Relaxed structures: F-43m ZnSe(100) on P63/mmc CuScO2(11-20)

4 cells of ZnSe(100) on 1 of CuScO2(11-20), with [010] along [1-100]; the film is strained by +0.8% and −1.4% in the plane and +0.5% along its normal. The learned potential PET-MAD placed the film on the substrate, for up to three pairs of terminations. DFT then relaxed up to 6 Å on each side of the interface, with the rest of the substrate held and the rest of the film rigid, and the same atoms of each slab alone.

The interface (24 Cu, 48 O, 24 Sc, 28 Se and 28 Zn atoms), relaxed in r2SCAN+rVV10:
152
Lattice="5.5636 0 0 0 11.3781 0 0 0 50.4" pbc="T T F"
O 1.075 1.029 6.549
O 1.072 4.646 6.558
O 4.488 6.72 6.552
O 4.487 10.335 6.558
Cu 1.067 2.837 6.689
Sc 2.779 5.684 6.668
Cu 4.499 8.527 6.692
Sc 2.78 11.372 6.668
Sc 5.561 5.685 7.982
Sc 5.562 11.375 7.98
O 3.709 1.027 8.097
O 3.707 4.657 8.102
O 1.852 6.717 8.099
O 1.853 10.347 8.102
Cu 3.661 2.841 8.151
Cu 1.897 8.531 8.152
Sc 2.781 0.001 9.738
O 0.929 1.013 9.687
Cu 0.94 2.843 9.668
O 0.928 4.675 9.69
Sc 2.781 5.688 9.738
O 4.634 6.702 9.688
Cu 4.628 8.533 9.667
O 4.635 10.365 9.688
Sc 0 0 11.282
O 3.709 1.02 11.282
Cu 3.709 2.845 11.282
O 3.709 4.669 11.282
Sc 0 5.689 11.282
O 1.855 6.709 11.282
Cu 1.855 8.534 11.282
O 1.855 10.358 11.282
Sc 2.782 0 12.888
O 0.927 1.02 12.888
Cu 0.927 2.845 12.888
O 0.927 4.669 12.888
Sc 2.782 5.689 12.888
O 4.636 6.709 12.888
Cu 4.636 8.534 12.888
O 4.636 10.358 12.888
Sc 0 0 14.494
O 3.709 1.02 14.494
Cu 3.709 2.845 14.494
O 3.709 4.669 14.494
Sc 0 5.689 14.494
O 1.855 6.709 14.494
Cu 1.855 8.534 14.494
O 1.855 10.358 14.494
Sc 2.782 0 16.1
O 0.927 1.02 16.1
Cu 0.927 2.845 16.1
O 0.927 4.669 16.1
Sc 2.782 5.689 16.1
O 4.636 6.709 16.1
Cu 4.636 8.534 16.1
O 4.636 10.358 16.1
Sc 0 0 17.706
O 3.709 1.02 17.706
Cu 3.709 2.845 17.706
O 3.709 4.669 17.706
Sc 0 5.689 17.706
O 1.855 6.709 17.706
Cu 1.855 8.534 17.706
O 1.855 10.358 17.706
Sc 2.768 0 19.308
O 0.908 1.024 19.307
Cu 0.919 2.845 19.31
O 0.944 4.665 19.3
Sc 2.797 5.695 19.317
O 4.659 6.71 19.317
Cu 4.654 8.529 19.302
O 4.622 10.349 19.294
Sc 5.528 0 20.879
O 3.681 0.998 20.898
Cu 3.728 2.828 20.916
O 3.747 4.661 20.873
Sc 0.033 5.671 20.895
O 1.879 6.69 20.924
Cu 1.816 8.512 20.935
O 1.805 10.338 20.856
Cu 0.887 2.794 22.447
O 0.863 0.981 22.542
O 0.99 4.611 22.483
Cu 4.727 8.478 22.489
O 4.599 10.29 22.485
Sc 2.709 11.283 22.53
Sc 2.84 5.639 22.558
O 4.726 6.668 22.583
Cu 3.881 2.773 23.664
O 3.901 4.539 23.839
Cu 1.692 8.432 23.858
O 1.662 10.245 23.887
O 3.733 0.99 23.954
Sc 0.032 5.515 24.042
Sc 5.529 11.236 24.011
O 1.856 6.594 24.167
Zn 3.247 1.367 25.836
Zn 2.854 6.938 25.834
Se 1.688 2.985 26.455
Se 4.712 5.763 26.665
Se 4.813 11.254 26.747
Se 1.688 8.733 26.769
Zn 3.195 4.236 27.972
Zn 0.526 1.524 28.071
Zn 0.457 7.22 28.179
Zn 3.242 9.924 28.156
Se 1.891 0.088 29.506
Se 4.624 2.904 29.452
Se 1.87 5.692 29.467
Se 4.626 8.577 29.605
Zn 3.269 1.491 30.924
Zn 0.457 4.312 30.903
Zn 3.212 7.121 30.932
Zn 0.494 10.041 30.924
Se 4.639 0.051 32.334
Se 1.857 2.896 32.334
Se 4.639 5.74 32.334
Se 1.857 8.585 32.334
Zn 0.467 1.473 33.752
Zn 3.248 4.318 33.752
Zn 0.467 7.162 33.752
Zn 3.248 10.007 33.752
Se 1.857 0.051 35.17
Se 4.639 2.896 35.17
Se 1.857 5.74 35.17
Se 4.639 8.585 35.17
Zn 3.248 1.473 36.588
Zn 0.467 4.318 36.588
Zn 3.248 7.162 36.588
Zn 0.467 10.007 36.588
Se 4.639 0.051 38.006
Se 1.857 2.896 38.006
Se 4.639 5.74 38.006
Se 1.857 8.585 38.006
Zn 0.467 1.473 39.424
Zn 3.248 4.318 39.424
Zn 0.467 7.162 39.424
Zn 3.248 10.007 39.424
Se 1.865 0.042 40.842
Se 4.627 2.899 40.843
Se 1.865 5.731 40.842
Se 4.627 8.588 40.843
Zn 3.243 1.472 42.28
Zn 0.462 4.317 42.271
Zn 3.243 7.161 42.28
Zn 0.462 10.006 42.271
Se 4.814 0.222 43.745
Se 1.675 2.724 43.744
Se 4.814 5.911 43.745
Se 1.675 8.413 43.744
Zn 3.239 4.322 43.868
Zn 3.239 10.011 43.868

The strained slab of F-43m ZnSe(100) alone (28 Se and 28 Zn atoms), relaxed in r2SCAN+rVV10:
56
Lattice="5.5636 0 0 0 11.3781 0 0 0 30.72" pbc="T T F"
Zn 3.239 1.48 6.667
Zn 3.238 7.166 6.667
Se 1.67 3.073 6.791
Se 4.808 5.573 6.791
Se 1.672 8.761 6.791
Se 4.808 11.263 6.789
Zn 0.458 1.477 8.261
Zn 3.241 4.32 8.253
Zn 0.46 7.165 8.261
Zn 3.242 10.009 8.253
Se 1.862 0.064 9.693
Se 4.618 2.889 9.694
Se 1.865 5.752 9.694
Se 4.618 8.576 9.693
Zn 3.242 1.475 11.116
Zn 0.46 4.32 11.096
Zn 3.242 7.164 11.117
Zn 0.46 10.008 11.096
Se 4.63 0.051 12.52
Se 1.848 2.895 12.52
Se 4.63 5.74 12.52
Se 1.848 8.584 12.52
Zn 0.457 1.473 13.938
Zn 3.239 4.317 13.938
Zn 0.457 7.162 13.938
Zn 3.239 10.006 13.938
Se 1.848 0.051 15.356
Se 4.63 2.895 15.356
Se 1.848 5.74 15.356
Se 4.63 8.584 15.356
Zn 3.239 1.473 16.774
Zn 0.457 4.317 16.774
Zn 3.239 7.162 16.774
Zn 0.457 10.006 16.774
Se 4.63 0.051 18.192
Se 1.848 2.895 18.192
Se 4.63 5.74 18.192
Se 1.848 8.584 18.192
Zn 0.457 1.473 19.61
Zn 3.239 4.317 19.61
Zn 0.457 7.162 19.61
Zn 3.239 10.006 19.61
Se 1.855 0.042 21.027
Se 4.617 2.899 21.029
Se 1.855 5.731 21.027
Se 4.617 8.588 21.029
Zn 3.234 1.472 22.466
Zn 0.452 4.317 22.457
Zn 3.234 7.161 22.466
Zn 0.452 10.006 22.457
Se 4.804 0.222 23.93
Se 1.666 2.723 23.93
Se 4.804 5.91 23.93
Se 1.666 8.412 23.93
Zn 3.23 4.322 24.054
Zn 3.23 10.011 24.054

The interface (24 Cu, 48 O, 24 Sc, 28 Se and 28 Zn atoms), relaxed in r2SCAN+rVV10:
152
Lattice="5.5636 0 0 0 11.3781 0 0 0 51.84" pbc="T T F"
O 1.075 1.029 6.606
O 1.072 4.646 6.615
O 4.488 6.72 6.609
O 4.487 10.335 6.615
Cu 1.067 2.837 6.746
Sc 2.779 5.684 6.725
Cu 4.499 8.527 6.749
Sc 2.78 11.372 6.725
Sc 5.561 5.685 8.039
Sc 5.562 11.375 8.037
O 3.709 1.027 8.154
Cu 3.661 2.841 8.208
O 3.707 4.657 8.16
O 1.852 6.717 8.156
Cu 1.897 8.531 8.209
O 1.853 10.347 8.16
O 0.929 1.013 9.744
Cu 0.94 2.843 9.725
O 0.928 4.675 9.747
O 4.634 6.702 9.745
Cu 4.628 8.533 9.725
O 4.635 10.365 9.745
Sc 2.781 0.001 9.795
Sc 2.781 5.688 9.795
Sc 0 0 11.339
O 3.709 1.02 11.339
Cu 3.709 2.845 11.339
O 3.709 4.669 11.339
Sc 0 5.689 11.339
O 1.855 6.709 11.339
Cu 1.855 8.534 11.339
O 1.855 10.358 11.339
Sc 2.782 0 12.945
O 0.927 1.02 12.945
Cu 0.927 2.845 12.945
O 0.927 4.669 12.945
Sc 2.782 5.689 12.945
O 4.636 6.709 12.945
Cu 4.636 8.534 12.945
O 4.636 10.358 12.945
Sc 0 0 14.551
O 3.709 1.02 14.551
Cu 3.709 2.845 14.551
O 3.709 4.669 14.551
Sc 0 5.689 14.551
O 1.855 6.709 14.551
Cu 1.855 8.534 14.551
O 1.855 10.358 14.551
Sc 2.782 0 16.157
O 0.927 1.02 16.157
Cu 0.927 2.845 16.157
O 0.927 4.669 16.157
Sc 2.782 5.689 16.157
O 4.636 6.709 16.157
Cu 4.636 8.534 16.157
O 4.636 10.358 16.157
Sc 0 0 17.764
O 3.709 1.02 17.764
Cu 3.709 2.845 17.764
O 3.709 4.669 17.764
Sc 0 5.689 17.764
O 1.855 6.709 17.764
Cu 1.855 8.534 17.764
O 1.855 10.358 17.764
O 0.934 4.648 19.323
O 4.631 6.726 19.323
Sc 2.78 0.004 19.4
O 0.927 1.006 19.387
Cu 0.937 2.831 19.383
Sc 2.782 5.692 19.367
Cu 4.627 8.545 19.385
O 4.63 10.37 19.385
O 3.71 4.646 20.909
Sc 5.561 5.679 20.891
O 1.844 6.729 20.904
Cu 3.673 2.831 21.043
Cu 1.872 8.543 21.035
O 1.867 10.37 21.05
Sc 5.56 11.371 20.957
O 3.688 1.001 21.055
Cu 0.987 2.864 22.422
O 4.628 6.747 22.418
Cu 4.598 8.585 22.416
O 0.907 4.693 22.479
O 0.951 1.018 22.566
Sc 2.772 5.689 22.604
O 4.649 10.425 22.632
Sc 2.78 11.36 22.715
Cu 3.638 2.899 23.905
Cu 1.899 8.545 23.922
O 3.833 4.715 24.016
Sc 5.54 5.792 23.96
O 1.769 6.728 24.004
Sc 0.013 0.122 24.072
O 3.739 1.037 24.338
O 1.683 10.372 24.366
Se 0.64 2.8 25.227
Se 4.773 8.414 25.205
Zn 4.168 1.779 26.189
Zn 1.149 9.53 26.183
Zn 1.17 3.923 27.134
Zn 4.122 7.254 27.052
Se 5.437 11.305 27.658
Se 2.898 2.66 28.115
Se 2.436 8.549 28.074
Se 5.431 5.607 28.177
Zn 4.073 10.005 29.243
Zn 1.252 1.179 29.255
Zn 4.098 4.124 29.61
Zn 1.229 7.098 29.577
Se 5.552 2.664 30.844
Se 5.343 8.54 30.839
Se 2.667 11.286 30.801
Se 2.656 5.611 30.868
Zn 4.054 1.336 32.255
Zn 1.272 4.181 32.255
Zn 4.054 7.025 32.255
Zn 1.272 9.87 32.255
Se 2.663 2.758 33.673
Se 5.445 5.603 33.673
Se 2.663 8.447 33.673
Se 5.445 11.292 33.673
Zn 1.272 1.336 35.091
Zn 4.054 4.181 35.091
Zn 1.272 7.025 35.091
Zn 4.054 9.87 35.091
Se 5.445 2.758 36.509
Se 2.663 5.603 36.509
Se 5.445 8.447 36.509
Se 2.663 11.292 36.509
Zn 4.054 1.336 37.927
Zn 1.272 4.181 37.927
Zn 4.054 7.025 37.927
Zn 1.272 9.87 37.927
Se 2.663 2.758 39.345
Se 5.445 5.603 39.345
Se 2.663 8.447 39.345
Se 5.445 11.292 39.345
Zn 1.282 1.355 40.756
Zn 4.041 4.165 40.757
Zn 1.282 7.044 40.756
Zn 4.041 9.854 40.757
Se 5.444 2.76 42.202
Se 2.662 5.605 42.181
Se 5.444 8.449 42.202
Se 2.662 11.294 42.181
Zn 4.397 0.994 43.52
Zn 0.928 4.531 43.518
Zn 4.397 6.683 43.52
Zn 0.928 10.22 43.518
Se 5.435 5.596 45.245
Se 5.435 11.286 45.245

The strained slab of F-43m ZnSe(100) alone (28 Se and 28 Zn atoms), relaxed in r2SCAN+rVV10:
56
Lattice="5.5636 0 0 0 11.3781 0 0 0 33.6" pbc="T T F"
Se 5.432 2.757 6.648
Se 5.432 8.445 6.646
Zn 4.387 1.682 8.376
Zn 0.913 3.828 8.379
Zn 4.387 7.372 8.375
Zn 0.912 9.515 8.377
Se 2.649 2.752 9.716
Se 5.429 5.599 9.694
Se 2.649 8.442 9.716
Se 5.429 11.286 9.692
Zn 1.275 1.305 11.136
Zn 4.024 4.197 11.138
Zn 1.276 6.995 11.137
Zn 4.023 9.886 11.139
Se 5.431 2.751 12.536
Se 5.43 8.44 12.536
Se 2.648 5.595 12.565
Se 2.647 11.284 12.566
Zn 4.039 1.328 13.963
Zn 1.257 4.173 13.963
Zn 4.039 7.017 13.963
Zn 1.257 9.862 13.963
Se 2.648 2.751 15.381
Se 5.43 5.595 15.381
Se 2.648 8.44 15.381
Se 5.43 11.284 15.381
Zn 1.257 1.328 16.799
Zn 4.039 4.173 16.799
Zn 1.257 7.017 16.799
Zn 4.039 9.862 16.799
Se 5.43 2.751 18.217
Se 2.648 5.595 18.217
Se 5.43 8.44 18.217
Se 2.648 11.284 18.217
Zn 4.039 1.328 19.635
Zn 1.257 4.173 19.635
Zn 4.039 7.017 19.635
Zn 1.257 9.862 19.635
Se 2.648 2.751 21.053
Se 5.43 5.595 21.053
Se 2.648 8.44 21.053
Se 5.43 11.284 21.053
Zn 1.267 1.347 22.465
Zn 4.026 4.157 22.466
Zn 1.267 7.036 22.465
Zn 4.026 9.846 22.466
Se 5.429 2.752 23.91
Se 2.647 5.597 23.89
Se 5.429 8.441 23.91
Se 2.647 11.286 23.89
Zn 4.382 0.986 25.228
Zn 0.913 4.523 25.227
Zn 4.382 6.675 25.228
Zn 0.913 10.212 25.227
Se 5.42 5.589 26.954
Se 5.42 11.278 26.954
